Relaxed point defects in YAl3 (P63/mmc)

Each is one defect in a periodic cell, named by the atoms that it adds and removes. Nearby atoms may have rearranged, and its site needn't be the most stable one. Unless it was free, the lattice is the bulk crystal's, which may come from another functional.

One interstitial H atom (Al12HY4), relaxed in r2SCAN with the lattice free:
17
Lattice="6.2454 0.0861 0 3.048 -5.4518 0 0 0 -9.2045" pbc="T T T"
Al 4.32 -4.744 -8.051
Al 7.889 -4.606 -8.051
H 5.244 -3.079 -8.051
Y 3.102 -1.842 -8.051
Al 6.224 -1.446 -8.051
Y 6.073 -3.557 -5.812
Al 2.977 -3.903 -5.736
Al 1.312 -0.809 -5.738
Al 4.824 -0.703 -5.736
Al 4.364 -4.678 -3.449
Al 7.855 -4.586 -3.449
Y 3.085 -1.832 -3.449
Al 6.189 -1.517 -3.449
Al 2.977 -3.903 -1.162
Al 1.312 -0.809 -1.16
Al 4.824 -0.703 -1.162
Y 6.073 -3.557 -1.086
